Relaxed structures: P63/mmc Dy(0001) on R-3c AlF3(0001)

7 cells of Dy(0001) on 4 of AlF3(0001), with [1-540] along [1-210]; the film is strained by +0.1% and +0.1% in the plane and −0.1% along its normal. The learned potential PET-MAD placed the film on the substrate, for up to three pairs of terminations. DFT then relaxed up to 6 Å on each side of the interface, with the rest of the substrate held and the rest of the film rigid, and the same atoms of each slab alone.

The interface (Al36Dy35F108), relaxed in r2SCAN+rVV10:
179
Lattice="-9.5902 0 0 4.7951 -8.3054 0 0 0 46.08" pbc="T T F"
F -2.363 -6.904 7.012
F -4.76 -2.751 7.012
F 2.723 -6.011 7.22
F 0.325 -1.858 7.22
F 1.335 -8.228 7.609
F -1.063 -4.075 7.609
Al 2.224 -7.052 8.396
Al -0.174 -2.899 8.396
Al -2.379 -6.89 8.622
Al -4.777 -2.737 8.622
F -3.902 -6.656 9.425
F -4.333 -4.217 9.413
F -6.3 -2.504 9.425
F -6.731 -0.065 9.413
F 2.954 -8.279 9.537
F 0.884 -6.622 9.508
F 0.557 -4.127 9.537
F -1.514 -2.469 9.508
F 3.282 -5.855 9.597
F -1.46 -5.789 9.57
F 0.885 -1.702 9.597
F -3.857 -1.637 9.57
Al -4.873 -5.567 10.55
Al 0.04 -5.494 10.575
Al -7.271 -1.414 10.55
Al -2.357 -1.341 10.575
F -5.273 -6.929 11.629
F -0.502 -6.91 11.592
F -3.378 -5.261 11.562
F 1.463 -5.271 11.628
F -5.736 -4.387 11.597
F -0.949 -4.408 11.614
F -7.67 -2.777 11.629
F -2.899 -2.757 11.592
F -5.776 -1.108 11.562
F -0.934 -1.119 11.628
F -3.347 -0.256 11.614
F -8.133 -0.234 11.597
Al -0.01 -8.302 12.639
Al -2.408 -4.149 12.639
Al -7.184 -4.154 12.662
Al -9.582 -0.001 12.662
F -1.441 -8.033 13.693
F 3.354 -8.033 13.693
F -3.839 -7.194 13.693
F 0.956 -7.194 13.693
F -1.913 -5.537 13.693
F 2.882 -5.537 13.693
F -3.839 -3.88 13.693
F 0.956 -3.88 13.693
F -6.236 -3.041 13.693
F -1.441 -3.041 13.693
F -4.311 -1.384 13.693
F 0.484 -1.384 13.693
Al -2.398 -6.921 14.733
Al 2.398 -6.921 14.733
Al -4.795 -2.768 14.733
Al 0 -2.768 14.733
F -0.957 -6.649 15.773
F 3.839 -6.649 15.773
F -3.354 -5.809 15.773
F 1.441 -5.809 15.773
F -5.28 -4.153 15.773
F -0.485 -4.153 15.773
F -3.354 -2.496 15.773
F 1.441 -2.496 15.773
F -5.752 -1.657 15.773
F -0.957 -1.657 15.773
F -7.677 0 15.773
F -2.882 0 15.773
Al -4.795 -5.537 16.813
Al 0 -5.537 16.813
Al -7.193 -1.384 16.813
Al -2.398 -1.384 16.813
F -4.311 -6.921 17.853
F 0.484 -6.921 17.853
F -6.236 -5.264 17.853
F -1.441 -5.264 17.853
F -3.839 -4.425 17.853
F 0.957 -4.425 17.853
F -6.708 -2.768 17.853
F -1.913 -2.768 17.853
F -8.634 -1.112 17.853
F -3.839 -1.112 17.853
F -6.236 -0.273 17.853
F -1.441 -0.273 17.853
Al -2.398 -4.153 18.893
Al 2.398 -4.153 18.893
Al -4.795 0 18.893
Al 0 0 18.893
F -3.354 -8.033 19.933
F 1.441 -8.033 19.933
F -0.957 -7.194 19.933
F 3.839 -7.194 19.933
F -2.882 -5.537 19.933
F 1.913 -5.537 19.933
F -5.752 -3.88 19.933
F -0.957 -3.88 19.933
F -3.354 -3.041 19.933
F 1.441 -3.041 19.933
F -5.28 -1.384 19.933
F -0.485 -1.384 19.933
Al -2.402 -6.919 20.973
Al 2.404 -6.923 20.977
Al -4.797 -2.767 20.977
Al -0.001 -2.771 20.974
F 0.961 -6.662 22.023
F -3.837 -6.63 22.024
F -6.241 -5.791 22.02
F -1.433 -5.812 22.006
F 0.513 -4.161 22.003
F -4.311 -4.14 22.043
F -6.255 -2.507 22.003
F -1.444 -2.509 22.016
F -3.841 -1.644 22.007
F 0.943 -1.649 22.018
F -6.713 -0.002 22.003
F -1.895 -0.007 22.006
Al 0.007 -5.542 23.044
Al -7.202 -1.384 23.045
Al -4.803 -5.525 23.079
Al -2.397 -1.388 23.057
F -0.954 -4.406 24.035
F -5.739 -1.126 24.041
F -5.3 -6.923 24.085
F -0.503 -6.914 24.11
F 1.422 -5.283 24.14
F -7.699 -2.754 24.11
F -2.931 -2.785 24.065
F -0.964 -1.12 24.116
F -8.127 -0.256 24.114
F -3.33 -0.227 24.076
F -3.349 -5.299 24.151
F -5.745 -4.415 24.155
Al -2.361 -4.141 25.11
Al -4.797 -0.024 25.09
Al -4.789 -8.293 25.173
Al 2.36 -4.139 25.2
F -1.42 -2.969 26.073
F -4.298 -1.41 26.093
F -1.438 -8.153 26.226
F -1.703 -5.45 26.23
F 0.875 -7.298 26.316
F -3.691 -3.977 26.345
Dy -2.921 -6.82 27.678
Dy 0.572 -5.507 27.824
Dy 3.313 -7.842 27.933
Dy -5.635 -4.381 27.936
Dy 1.124 -2.055 27.867
Dy -2.314 -3.131 28.107
Dy -5.032 -0.713 28.082
Dy -9.016 -0.058 30.547
Dy -0.924 -7.009 30.591
Dy 2.52 -5.981 30.624
Dy -3.684 -4.822 30.669
Dy -0.144 -3.55 30.662
Dy -6.359 -2.436 30.66
Dy -2.921 -1.145 30.726
Dy 3.2 -7.932 33.437
Dy -2.966 -6.745 33.437
Dy 0.459 -5.559 33.437
Dy -5.706 -4.372 33.437
Dy -2.281 -3.186 33.437
Dy 1.144 -2 33.437
Dy -5.021 -0.813 33.437
Dy -0.909 -7.146 36.295
Dy 2.516 -5.959 36.295
Dy -3.649 -4.773 36.295
Dy -0.224 -3.586 36.295
Dy -6.389 -2.4 36.295
Dy -2.964 -1.213 36.295
Dy -9.129 -0.027 36.295
Dy 3.202 -7.946 39.036
Dy -2.963 -6.759 39.036
Dy 0.462 -5.573 39.036
Dy -5.703 -4.386 39.036
Dy -2.278 -3.2 39.036
Dy 1.147 -2.013 39.036
Dy -5.018 -0.827 39.036

The strained slab of P63/mmc Dy(0001) alone (Dy35), relaxed in r2SCAN+rVV10:
35
Lattice="-9.5902 0 0 4.7951 -8.3054 0 0 0 25.6" pbc="T T F"
Dy 3.139 -7.868 7.27
Dy -3.027 -6.681 7.27
Dy 0.398 -5.495 7.27
Dy -5.767 -4.308 7.27
Dy -2.342 -3.122 7.27
Dy 1.083 -1.935 7.27
Dy -5.082 -0.749 7.27
Dy -4.405 -8.256 9.987
Dy -0.979 -7.07 9.987
Dy 2.446 -5.883 9.987
Dy -3.719 -4.697 9.987
Dy -0.294 -3.511 9.987
Dy -6.46 -2.324 9.987
Dy -3.034 -1.137 9.987
Dy 3.138 -7.858 12.8
Dy -3.027 -6.672 12.8
Dy 0.398 -5.485 12.8
Dy -5.767 -4.299 12.8
Dy -2.342 -3.112 12.8
Dy 1.083 -1.926 12.8
Dy -5.082 -0.739 12.8
Dy -4.395 -8.258 15.658
Dy -0.97 -7.072 15.658
Dy 2.455 -5.885 15.658
Dy -3.71 -4.699 15.658
Dy -0.285 -3.513 15.658
Dy -6.45 -2.326 15.658
Dy -3.025 -1.139 15.658
Dy 3.14 -7.872 18.399
Dy -3.025 -6.686 18.399
Dy 0.4 -5.499 18.399
Dy -5.765 -4.313 18.399
Dy -2.34 -3.126 18.399
Dy 1.085 -1.94 18.399
Dy -5.08 -0.753 18.399
